Relaxed surfaces of IrNi3Ge4 (P21/m)

Miller indices refer to the conventional cell with roughly a = 5.4 Å, b = 3.4 Å, c = 11.8 Å, beta = 90.2°. A slab's termination, or an adsorbate's site, needn't be the most stable one. Unless it was free, the lattice is the bulk crystal's, which may come from another functional.

A (012) slab (24 Ge, 6 Ir and 18 Ni atoms), relaxed in r2SCAN:
48
Lattice="5.3473 0 0 -0.0083 13.8144 0 0 0 22.48" pbc="T T F"
Ge 1.747 4.362 7.298
Ge 1.772 11.002 7.323
Ge 1.047 0.777 7.435
Ge 0.968 7.684 7.4
Ni 2.729 2.292 8.134
Ir 0.042 12.485 8.123
Ir 0.098 2.868 8.297
Ni 0.05 5.695 8.258
Ni 2.662 9.034 8.279
Ni 2.65 13.063 8.339
Ni 2.608 6.32 8.478
Ni 0.097 9.67 8.475
Ge 4.253 0.768 9.068
Ge 3.698 4.323 9.139
Ge 4.342 7.688 9.201
Ge 3.699 11.057 9.184
Ge 1.662 2.665 10.207
Ge 1.05 6.06 10.307
Ge 1.629 9.39 10.308
Ge 1.093 12.911 10.276
Ni 2.688 0.646 11.092
Ni 5.334 4.068 11.062
Ni 2.696 7.457 11.155
Ir 5.331 10.906 11.209
Ir 0.008 1.141 11.271
Ni 2.643 4.59 11.325
Ni 0.005 7.979 11.418
Ni 2.651 11.401 11.388
Ge 3.71 2.657 12.172
Ge 4.289 5.987 12.173
Ge 4.237 12.951 12.204
Ge 3.677 9.382 12.273
Ge 1.64 0.991 13.296
Ge 0.997 4.359 13.279
Ge 1.641 7.725 13.341
Ge 1.086 11.279 13.412
Ni 5.242 2.377 14.005
Ni 2.731 5.727 14.002
Ni 2.681 12.798 14.141
Ni 2.677 3.013 14.201
Ni 5.289 6.352 14.222
Ir 5.241 9.18 14.183
Ni 2.61 9.756 14.346
Ir 5.289 13.376 14.357
Ge 4.292 11.27 15.045
Ge 4.371 4.363 15.08
Ge 3.567 1.045 15.157
Ge 3.592 7.685 15.182

A (012) slab with H added as an adsorbate (24 Ge, 1 H, 6 Ir and 18 Ni atoms), relaxed in r2SCAN with the first 28 atoms held:
49
Lattice="5.3473 0 0 -0.0083 13.8144 0 0 0 22.48" pbc="T T F"
Ge 1.747 4.362 6.048
Ge 0.968 7.684 6.15
Ge 1.772 11.002 6.073
Ge 1.047 0.777 6.185
Ni 2.729 2.292 6.884
Ir 0.042 12.485 6.873
Ir 0.098 2.868 7.047
Ni 0.05 5.695 7.008
Ni 2.662 9.034 7.029
Ni 2.65 13.063 7.089
Ni 2.608 6.32 7.228
Ni 0.097 9.67 7.225
Ge 4.253 0.768 7.818
Ge 3.698 4.323 7.889
Ge 3.699 11.057 7.934
Ge 4.342 7.688 7.951
Ge 1.662 2.665 8.957
Ge 1.093 12.911 9.026
Ge 1.05 6.06 9.057
Ge 1.629 9.39 9.058
Ni 2.688 0.646 9.842
Ni 5.334 4.068 9.812
Ni 2.696 7.457 9.905
Ir 0.008 1.141 10.021
Ir 5.331 10.906 9.959
Ni 2.643 4.59 10.075
Ni 2.651 11.401 10.138
Ni 0.005 7.979 10.168
Ge 3.713 2.66 10.922
Ge 4.29 5.988 10.923
Ge 3.671 9.387 11.05
Ge 4.234 12.953 10.961
Ge 1.641 0.995 12.044
Ge 1.012 4.36 12.02
Ge 1.642 7.718 12.052
Ge 1.099 11.29 12.135
Ni 5.246 2.376 12.753
Ni 2.746 5.735 12.762
Ni 2.676 12.823 12.902
Ni 2.683 3.013 12.955
Ni 5.323 6.345 12.963
Ir 5.314 9.205 13.089
Ir 5.29 13.375 13.115
Ni 2.626 9.719 13.188
Ge 4.387 4.355 13.829
Ge 4.27 11.29 13.817
Ge 3.574 1.049 13.924
Ge 3.631 7.639 13.943
H 1.212 9.38 14.215

A (012) slab with H added as an adsorbate (24 Ge, 1 H, 6 Ir and 18 Ni atoms), relaxed in r2SCAN with the first 28 atoms held:
49
Lattice="5.3473 0 0 -0.0083 13.8144 0 0 0 22.48" pbc="T T F"
Ge 1.747 4.362 6.048
Ge 0.968 7.684 6.15
Ge 1.772 11.002 6.073
Ge 1.047 0.777 6.185
Ni 2.729 2.292 6.884
Ir 0.042 12.485 6.873
Ir 0.098 2.868 7.047
Ni 0.05 5.695 7.008
Ni 2.662 9.034 7.029
Ni 2.65 13.063 7.089
Ni 2.608 6.32 7.228
Ni 0.097 9.67 7.225
Ge 4.253 0.768 7.818
Ge 3.698 4.323 7.889
Ge 3.699 11.057 7.934
Ge 4.342 7.688 7.951
Ge 1.662 2.665 8.957
Ge 1.093 12.911 9.026
Ge 1.05 6.06 9.057
Ge 1.629 9.39 9.058
Ni 2.688 0.646 9.842
Ni 5.334 4.068 9.812
Ni 2.696 7.457 9.905
Ir 0.008 1.141 10.021
Ir 5.331 10.906 9.959
Ni 2.643 4.59 10.075
Ni 2.651 11.401 10.138
Ni 0.005 7.979 10.168
Ge 3.718 2.659 10.923
Ge 4.294 5.985 10.919
Ge 3.682 9.382 11.03
Ge 4.225 12.957 10.998
Ge 1.647 0.985 12.027
Ge 1.017 4.358 12.024
Ge 1.649 7.71 12.084
Ge 1.107 11.246 12.14
Ni 5.279 2.379 12.74
Ni 2.743 5.717 12.756
Ir 5.247 9.161 12.94
Ni 2.694 2.986 12.957
Ni 5.296 6.343 12.974
Ni 2.673 12.823 12.988
Ni 2.617 9.725 13.112
Ir 5.327 13.341 13.232
Ge 4.383 4.351 13.821
Ge 4.303 11.236 13.828
Ge 3.661 1.094 13.973
Ge 3.6 7.671 13.95
H 1.412 13.175 14.145

A (012) slab with H added as an adsorbate (24 Ge, 1 H, 6 Ir and 18 Ni atoms), relaxed in r2SCAN with the first 28 atoms held:
49
Lattice="5.3473 0 0 -0.0083 13.8144 0 0 0 22.48" pbc="T T F"
Ge 1.747 4.362 6.048
Ge 0.968 7.684 6.15
Ge 1.772 11.002 6.073
Ge 1.047 0.777 6.185
Ni 2.729 2.292 6.884
Ir 0.042 12.485 6.873
Ir 0.098 2.868 7.047
Ni 0.05 5.695 7.008
Ni 2.662 9.034 7.029
Ni 2.65 13.063 7.089
Ni 2.608 6.32 7.228
Ni 0.097 9.67 7.225
Ge 4.253 0.768 7.818
Ge 3.698 4.323 7.889
Ge 3.699 11.057 7.934
Ge 4.342 7.688 7.951
Ge 1.662 2.665 8.957
Ge 1.093 12.911 9.026
Ge 1.05 6.06 9.057
Ge 1.629 9.39 9.058
Ni 2.688 0.646 9.842
Ni 5.334 4.068 9.812
Ni 2.696 7.457 9.905
Ir 0.008 1.141 10.021
Ir 5.331 10.906 9.959
Ni 2.643 4.59 10.075
Ni 2.651 11.401 10.138
Ni 0.005 7.979 10.168
Ge 3.711 2.657 10.922
Ge 4.297 5.984 10.902
Ge 3.682 9.383 11.006
Ge 4.239 12.953 10.963
Ge 0.983 4.359 12.021
Ge 1.63 0.986 12.052
Ge 1.64 7.734 12.122
Ge 1.054 11.292 12.171
Ni 2.723 5.731 12.712
Ni 5.234 2.378 12.765
Ni 2.667 3.017 12.946
Ir 5.224 9.191 12.943
Ni 2.672 12.792 12.891
Ni 5.281 6.343 12.968
Ni 2.6 9.774 13.046
Ir 5.276 13.379 13.124
Ge 4.348 4.378 13.82
Ge 4.278 11.262 13.812
Ge 3.551 1.049 13.914
Ge 3.607 7.666 13.939
H 3.13 7.619 15.4

A (012) slab with S added as an adsorbate (24 Ge, 6 Ir, 18 Ni and 1 S atoms), relaxed in r2SCAN with the first 28 atoms held:
49
Lattice="5.3473 0 0 -0.0083 13.8144 0 0 0 22.48" pbc="T T F"
Ge 1.747 4.362 6.048
Ge 0.968 7.684 6.15
Ge 1.772 11.002 6.073
Ge 1.047 0.777 6.185
Ni 2.729 2.292 6.884
Ir 0.042 12.485 6.873
Ir 0.098 2.868 7.047
Ni 0.05 5.695 7.008
Ni 2.662 9.034 7.029
Ni 2.65 13.063 7.089
Ni 2.608 6.32 7.228
Ni 0.097 9.67 7.225
Ge 4.253 0.768 7.818
Ge 3.698 4.323 7.889
Ge 3.699 11.057 7.934
Ge 4.342 7.688 7.951
Ge 1.662 2.665 8.957
Ge 1.093 12.911 9.026
Ge 1.05 6.06 9.057
Ge 1.629 9.39 9.058
Ni 2.688 0.646 9.842
Ni 5.334 4.068 9.812
Ni 2.696 7.457 9.905
Ir 0.008 1.141 10.021
Ir 5.331 10.906 9.959
Ni 2.643 4.59 10.075
Ni 2.651 11.401 10.138
Ni 0.005 7.979 10.168
Ge 3.722 2.668 10.922
Ge 4.291 5.986 10.926
Ge 3.698 9.377 11.05
Ge 4.288 12.949 11.054
Ge 1.58 0.95 11.979
Ge 0.991 4.313 12.037
Ge 1.653 7.671 12.093
Ge 1.089 11.168 12.127
Ni 5.231 2.355 12.793
Ni 2.732 5.667 12.752
Ni 2.702 12.675 12.862
Ni 2.672 2.928 12.971
Ni 5.294 6.307 12.984
Ir 5.261 9.117 12.973
Ni 2.635 9.693 13.128
Ir 0.015 13.336 13.385
Ge 4.366 4.324 13.839
Ge 3.508 0.943 13.931
Ge 4.341 11.181 13.895
Ge 3.599 7.619 13.979
S 1.826 13.364 14.858

A (012) slab with S added as an adsorbate (24 Ge, 6 Ir, 18 Ni and 1 S atoms), relaxed in r2SCAN with the first 28 atoms held:
49
Lattice="5.3473 0 0 -0.0083 13.8144 0 0 0 22.48" pbc="T T F"
Ge 1.747 4.362 6.048
Ge 0.968 7.684 6.15
Ge 1.772 11.002 6.073
Ge 1.047 0.777 6.185
Ni 2.729 2.292 6.884
Ir 0.042 12.485 6.873
Ir 0.098 2.868 7.047
Ni 0.05 5.695 7.008
Ni 2.662 9.034 7.029
Ni 2.65 13.063 7.089
Ni 2.608 6.32 7.228
Ni 0.097 9.67 7.225
Ge 4.253 0.768 7.818
Ge 3.698 4.323 7.889
Ge 3.699 11.057 7.934
Ge 4.342 7.688 7.951
Ge 1.662 2.665 8.957
Ge 1.093 12.911 9.026
Ge 1.05 6.06 9.057
Ge 1.629 9.39 9.058
Ni 2.688 0.646 9.842
Ni 5.334 4.068 9.812
Ni 2.696 7.457 9.905
Ir 0.008 1.141 10.021
Ir 5.331 10.906 9.959
Ni 2.643 4.59 10.075
Ni 2.651 11.401 10.138
Ni 0.005 7.979 10.168
Ge 3.716 2.654 10.92
Ge 4.294 5.99 10.919
Ge 4.194 12.951 11.018
Ge 3.671 9.404 11.072
Ge 1.029 4.376 12.03
Ge 1.688 0.967 12.057
Ge 1.664 7.775 12.08
Ge 1.135 11.325 12.056
Ni 5.279 2.383 12.723
Ni 2.747 5.774 12.755
Ir 5.271 9.242 12.921
Ni 2.699 3.005 12.95
Ni 5.32 6.384 12.953
Ni 2.658 12.794 13.118
Ir 5.32 13.363 13.113
Ni 2.609 9.8 13.187
Ge 4.388 4.379 13.8
Ge 3.64 1.057 13.934
Ge 3.648 7.735 13.935
Ge 4.666 11.256 14.139
S 2.575 11.31 14.878

A (012) slab (24 Ge, 6 Ir and 18 Ni atoms), relaxed in HSE06+D4 with the first 28 atoms held:
48
Lattice="5.3473 0 0 -0.0083 13.8144 0 0 0 22.48" pbc="T T F"
Ge 1.747 4.362 6.048
Ge 0.968 7.684 6.15
Ge 1.772 11.002 6.073
Ge 1.047 0.777 6.185
Ni 2.729 2.292 6.884
Ir 0.042 12.485 6.873
Ir 0.098 2.868 7.047
Ni 0.05 5.695 7.008
Ni 2.662 9.034 7.029
Ni 2.65 13.063 7.089
Ni 2.608 6.32 7.228
Ni 0.097 9.67 7.225
Ge 4.253 0.768 7.818
Ge 3.698 4.323 7.889
Ge 3.699 11.057 7.934
Ge 4.342 7.688 7.951
Ge 1.662 2.665 8.957
Ge 1.093 12.911 9.026
Ge 1.05 6.06 9.057
Ge 1.629 9.39 9.058
Ni 2.688 0.646 9.842
Ni 5.334 4.068 9.812
Ni 2.696 7.457 9.905
Ir 0.008 1.141 10.021
Ir 5.331 10.906 9.959
Ni 2.643 4.59 10.075
Ni 2.651 11.401 10.138
Ni 0.005 7.979 10.168
Ge 4.306 5.985 10.843
Ge 3.699 2.66 10.857
Ge 3.658 9.373 10.93
Ge 4.252 12.95 10.867
Ge 1.024 4.409 11.944
Ge 1.655 1.044 11.99
Ge 1.634 7.768 12.011
Ge 1.121 11.336 12.103
Ni 5.263 2.433 12.656
Ni 2.736 5.785 12.66
Ir 5.242 9.236 12.8
Ni 2.698 12.854 12.788
Ni 2.669 3.055 12.881
Ni 5.315 6.402 12.886
Ni 2.616 9.804 13.015
Ir 5.302 13.429 12.994
Ge 4.304 11.325 13.616
Ge 4.377 4.411 13.662
Ge 3.599 1.096 13.763
Ge 3.61 7.741 13.765

A (012) slab with H added as an adsorbate (24 Ge, 1 H, 6 Ir and 18 Ni atoms), relaxed in HSE06+D4 with the first 28 atoms held:
49
Lattice="5.3473 0 0 -0.0083 13.8144 0 0 0 22.48" pbc="T T F"
Ge 1.747 4.362 6.048
Ge 0.968 7.684 6.15
Ge 1.772 11.002 6.073
Ge 1.047 0.777 6.185
Ni 2.729 2.292 6.884
Ir 0.042 12.485 6.873
Ir 0.098 2.868 7.047
Ni 0.05 5.695 7.008
Ni 2.662 9.034 7.029
Ni 2.65 13.063 7.089
Ni 2.608 6.32 7.228
Ni 0.097 9.67 7.225
Ge 4.253 0.768 7.818
Ge 3.698 4.323 7.889
Ge 3.699 11.057 7.934
Ge 4.342 7.688 7.951
Ge 1.662 2.665 8.957
Ge 1.093 12.911 9.026
Ge 1.05 6.06 9.057
Ge 1.629 9.39 9.058
Ni 2.688 0.646 9.842
Ni 5.334 4.068 9.812
Ni 2.696 7.457 9.905
Ir 0.008 1.141 10.021
Ir 5.331 10.906 9.959
Ni 2.643 4.59 10.075
Ni 2.651 11.401 10.138
Ni 0.005 7.979 10.168
Ge 3.701 2.663 10.856
Ge 4.293 5.993 10.851
Ge 3.626 9.373 10.898
Ge 4.249 12.959 10.867
Ge 1.028 4.45 11.941
Ge 1.659 1.095 11.986
Ge 1.652 7.776 11.988
Ge 1.143 11.414 12.073
Ni 5.267 2.477 12.656
Ni 2.738 5.815 12.673
Ir 5.324 9.322 12.797
Ni 2.696 12.925 12.791
Ni 2.677 3.1 12.875
Ni 5.302 6.454 12.874
Ni 2.64 9.832 13
Ir 5.303 13.478 12.996
Ge 4.279 11.389 13.588
Ge 4.385 4.459 13.666
Ge 3.604 1.149 13.781
Ge 3.593 7.788 13.819
H 0.464 9.188 14.304

A (012) slab with H added as an adsorbate (24 Ge, 1 H, 6 Ir and 18 Ni atoms), relaxed in HSE06+D4 with the first 28 atoms held:
49
Lattice="5.3473 0 0 -0.0083 13.8144 0 0 0 22.48" pbc="T T F"
Ge 1.747 4.362 6.048
Ge 0.968 7.684 6.15
Ge 1.772 11.002 6.073
Ge 1.047 0.777 6.185
Ni 2.729 2.292 6.884
Ir 0.042 12.485 6.873
Ir 0.098 2.868 7.047
Ni 0.05 5.695 7.008
Ni 2.662 9.034 7.029
Ni 2.65 13.063 7.089
Ni 2.608 6.32 7.228
Ni 0.097 9.67 7.225
Ge 4.253 0.768 7.818
Ge 3.698 4.323 7.889
Ge 3.699 11.057 7.934
Ge 4.342 7.688 7.951
Ge 1.662 2.665 8.957
Ge 1.093 12.911 9.026
Ge 1.05 6.06 9.057
Ge 1.629 9.39 9.058
Ni 2.688 0.646 9.842
Ni 5.334 4.068 9.812
Ni 2.696 7.457 9.905
Ir 0.008 1.141 10.021
Ir 5.331 10.906 9.959
Ni 2.643 4.59 10.075
Ni 2.651 11.401 10.138
Ni 0.005 7.979 10.168
Ge 4.303 5.986 10.836
Ge 3.701 2.659 10.859
Ge 3.66 9.373 10.911
Ge 4.254 12.952 10.872
Ge 1.017 4.422 11.937
Ge 1.647 1.052 11.996
Ge 1.646 7.791 12.047
Ge 1.095 11.36 12.107
Ni 2.726 5.808 12.647
Ni 5.259 2.447 12.667
Ir 5.227 9.261 12.792
Ni 2.691 12.859 12.785
Ni 2.664 3.072 12.877
Ni 5.307 6.407 12.883
Ni 2.612 9.829 12.961
Ir 5.289 13.44 13.005
Ge 4.293 11.323 13.637
Ge 4.363 4.441 13.652
Ge 3.587 1.11 13.772
Ge 3.636 7.743 13.813
H 3.151 7.714 15.276

A (012) slab with S added as an adsorbate (24 Ge, 6 Ir, 18 Ni and 1 S atoms), relaxed in HSE06+D4 with the first 28 atoms held:
49
Lattice="5.3473 0 0 -0.0083 13.8144 0 0 0 22.48" pbc="T T F"
Ge 1.747 4.362 6.048
Ge 0.968 7.684 6.15
Ge 1.772 11.002 6.073
Ge 1.047 0.777 6.185
Ni 2.729 2.292 6.884
Ir 0.042 12.485 6.873
Ir 0.098 2.868 7.047
Ni 0.05 5.695 7.008
Ni 2.662 9.034 7.029
Ni 2.65 13.063 7.089
Ni 2.608 6.32 7.228
Ni 0.097 9.67 7.225
Ge 4.253 0.768 7.818
Ge 3.698 4.323 7.889
Ge 3.699 11.057 7.934
Ge 4.342 7.688 7.951
Ge 1.662 2.665 8.957
Ge 1.093 12.911 9.026
Ge 1.05 6.06 9.057
Ge 1.629 9.39 9.058
Ni 2.688 0.646 9.842
Ni 5.334 4.068 9.812
Ni 2.696 7.457 9.905
Ir 0.008 1.141 10.021
Ir 5.331 10.906 9.959
Ni 2.643 4.59 10.075
Ni 2.651 11.401 10.138
Ni 0.005 7.979 10.168
Ge 3.712 2.67 10.859
Ge 4.303 5.988 10.862
Ge 3.682 9.371 10.973
Ge 4.312 12.948 10.982
Ge 1.592 1.002 11.922
Ge 1.01 4.341 11.956
Ge 1.638 7.702 12.017
Ge 1.122 11.201 12.072
Ni 5.235 2.381 12.723
Ni 2.721 5.713 12.68
Ni 2.725 12.713 12.755
Ni 2.659 2.959 12.913
Ni 5.318 6.336 12.913
Ir 5.26 9.162 12.867
Ni 2.644 9.734 13.06
Ir 0.043 13.377 13.286
Ge 4.37 4.358 13.675
Ge 4.363 11.232 13.742
Ge 3.527 0.959 13.787
Ge 3.612 7.662 13.82
S 1.862 13.405 14.732
